Relaxed crystal structures

Mg2GeO4 (Fd-3m), relaxed in r2SCAN+U+rVV10:
{"group": "Fd-3m", "origin": 2, "cell": {"a": 8.23}, "sites": [["Mg", "16c", 0, 0, 0], ["Ge", "8b", 0.375, 0.375, 0.375], ["O", "32e", 0.2501, 0.2501, 0.2501]]}

NiGeO3 (C2/c), relaxed in r2SCAN+U+rVV10:
{"group": "C2/c", "cell": {"a": 9.531, "b": 8.819, "c": 5.132, "beta": 100.38}, "sites": [["Ni", "4e", 0, 0.9105, 0.25], ["Ni", "4e", 0, 0.2678, 0.25], ["Ge", "8f", 0.3021, 0.0959, 0.2112], ["O", "8f", 0.1161, 0.0914, 0.1304], ["O", "8f", 0.3815, 0.2484, 0.3846], ["O", "8f", 0.363, 0.0706, 0.9016]]}
